Relaxed structures: Im-3m Li(100) on I4/mcm Mo5Ge3(100)

4 cells of Li(100) on 1 of Mo5Ge3(100), with [01-1] along [001]; the film is strained by +0.8% and +0.1% in the plane and −0.6% along its normal. The learned potential PET-MAD placed the film on the substrate, for up to three pairs of terminations. DFT then relaxed up to 6 Å on each side of the interface, with the rest of the substrate held and the rest of the film rigid, and the same atoms of each slab alone.

The interface (18 Ge, 28 Li and 30 Mo atoms), relaxed in r2SCAN+rVV10:
76
Lattice="4.953 0 0 0 9.8316 0 0 0 38.4" pbc="T T F"
Mo 2.479 4.233 6.715
Mo 0.002 5.597 6.714
Ge 0.006 3.061 7.213
Ge 2.48 6.77 7.212
Mo 2.477 2.28 8.337
Mo 0.001 7.553 8.335
Ge 1.24 0 8.791
Ge 3.717 0.003 8.791
Mo 1.242 4.918 8.993
Mo 3.717 4.919 8.993
Mo 0 2.252 9.716
Mo 2.478 7.584 9.716
Ge 2.478 3.252 10.674
Ge 0.004 6.584 10.675
Mo 2.474 0.705 11.195
Mo 0.003 9.127 11.191
Mo 0 4.154 11.651
Mo 2.48 5.678 11.652
Ge 0 1.651 12.245
Ge 2.477 8.18 12.245
Mo 2.477 2.657 13.136
Mo 0 7.174 13.136
Mo 1.238 0 13.896
Mo 3.715 0 13.896
Ge 1.238 4.916 13.896
Ge 3.715 4.916 13.896
Mo 0 2.657 14.657
Mo 2.477 7.174 14.657
Ge 2.477 1.651 15.548
Ge 0 8.18 15.548
Mo 2.484 4.146 16.157
Mo 0.006 5.686 16.156
Mo 4.948 0.768 16.53
Mo 2.471 9.064 16.53
Ge 0.007 3.285 17.157
Ge 2.483 6.547 17.158
Mo 2.477 2.297 18.056
Mo 0.001 7.533 18.058
Ge 3.678 0.011 18.802
Mo 1.267 4.914 18.838
Mo 3.744 4.918 18.838
Ge 1.202 9.819 18.803
Mo 0.002 2.258 19.51
Mo 2.478 7.571 19.514
Ge 2.528 3.187 20.612
Ge 0.05 6.642 20.616
Li 2.254 0.675 20.898
Li 4.734 9.154 20.891
Mo 0.071 4.096 21.194
Mo 2.547 5.731 21.197
Li 4.124 1.738 22.316
Li 1.633 8.084 22.319
Li 2.586 3.784 23.163
Li 0.113 6.028 23.167
Li 3.727 8.735 23.44
Li 1.251 1.065 23.465
Li 0.288 3.655 24.722
Li 2.765 6.156 24.719
Li 3.343 1.205 25.151
Li 0.855 8.592 25.156
Li 0.645 1.215 26.779
Li 3.122 3.673 26.779
Li 0.645 6.131 26.779
Li 3.122 8.589 26.779
Li 3.119 1.217 28.454
Li 0.643 3.675 28.454
Li 3.119 6.133 28.454
Li 0.643 8.591 28.454
Li 0.642 1.222 30.115
Li 3.118 3.68 30.115
Li 0.642 6.138 30.115
Li 3.118 8.596 30.115
Li 3.115 1.224 31.953
Li 0.638 3.682 31.953
Li 3.115 6.14 31.953
Li 0.638 8.598 31.953

The slab of I4/mcm Mo5Ge3(100) alone (18 Ge and 30 Mo atoms), relaxed in r2SCAN+rVV10:
48
Lattice="4.953 0 0 0 9.8316 0 0 0 28" pbc="T T F"
Mo 2.479 4.233 6.817
Mo 0.002 5.597 6.817
Ge 0.006 3.061 7.316
Ge 2.48 6.77 7.314
Mo 2.477 2.28 8.439
Mo 0.001 7.553 8.437
Ge 1.24 0 8.894
Ge 3.717 0.003 8.894
Mo 1.242 4.918 9.096
Mo 3.717 4.919 9.096
Mo 0 2.252 9.819
Mo 2.478 7.584 9.818
Ge 2.478 3.252 10.776
Ge 0.004 6.584 10.777
Mo 2.474 0.705 11.298
Mo 0.003 9.127 11.293
Mo 0 4.154 11.753
Mo 2.48 5.678 11.754
Ge 0 1.651 12.347
Ge 2.477 8.18 12.347
Mo 2.477 2.657 13.238
Mo 0 7.174 13.238
Mo 1.238 0 13.998
Mo 3.715 0 13.998
Ge 1.238 4.916 13.998
Ge 3.715 4.916 13.998
Mo 0 2.657 14.759
Mo 2.477 7.174 14.759
Ge 2.477 1.651 15.65
Ge 0 8.18 15.65
Mo 2.477 4.139 16.249
Mo 4.952 5.693 16.249
Mo 0 0.711 16.707
Mo 2.475 9.121 16.707
Ge 0 3.27 17.22
Ge 2.476 6.562 17.22
Mo 2.476 2.268 18.171
Mo 0 7.563 18.171
Mo 1.238 4.916 18.916
Mo 3.715 4.916 18.916
Ge 1.238 0.001 19.139
Ge 3.715 9.831 19.136
Mo 4.952 2.291 19.543
Mo 2.475 7.54 19.543
Ge 2.476 3.07 20.75
Ge 4.952 6.761 20.75
Mo 4.952 4.151 21.155
Mo 2.476 5.679 21.156

The strained slab of Im-3m Li(100) alone (28 Li atoms), relaxed in r2SCAN+rVV10:
28
Lattice="4.953 0 0 0 9.8316 0 0 0 24" pbc="T T F"
Li 3.085 1.22 6.648
Li 0.608 3.678 6.648
Li 3.085 6.136 6.648
Li 0.608 8.594 6.648
Li 0.609 1.219 8.514
Li 3.086 3.677 8.514
Li 0.609 6.135 8.514
Li 3.086 8.593 8.514
Li 3.087 1.218 10.244
Li 0.61 3.676 10.244
Li 3.087 6.133 10.244
Li 0.61 8.591 10.244
Li 0.611 1.216 12.001
Li 3.088 3.674 12.001
Li 0.611 6.132 12.001
Li 3.088 8.59 12.001
Li 3.085 1.218 13.676
Li 0.609 3.676 13.676
Li 3.085 6.134 13.676
Li 0.609 8.592 13.676
Li 0.608 1.223 15.337
Li 3.084 3.681 15.337
Li 0.608 6.139 15.337
Li 3.084 8.597 15.337
Li 3.081 1.225 17.176
Li 0.604 3.683 17.176
Li 3.081 6.141 17.176
Li 0.604 8.599 17.176
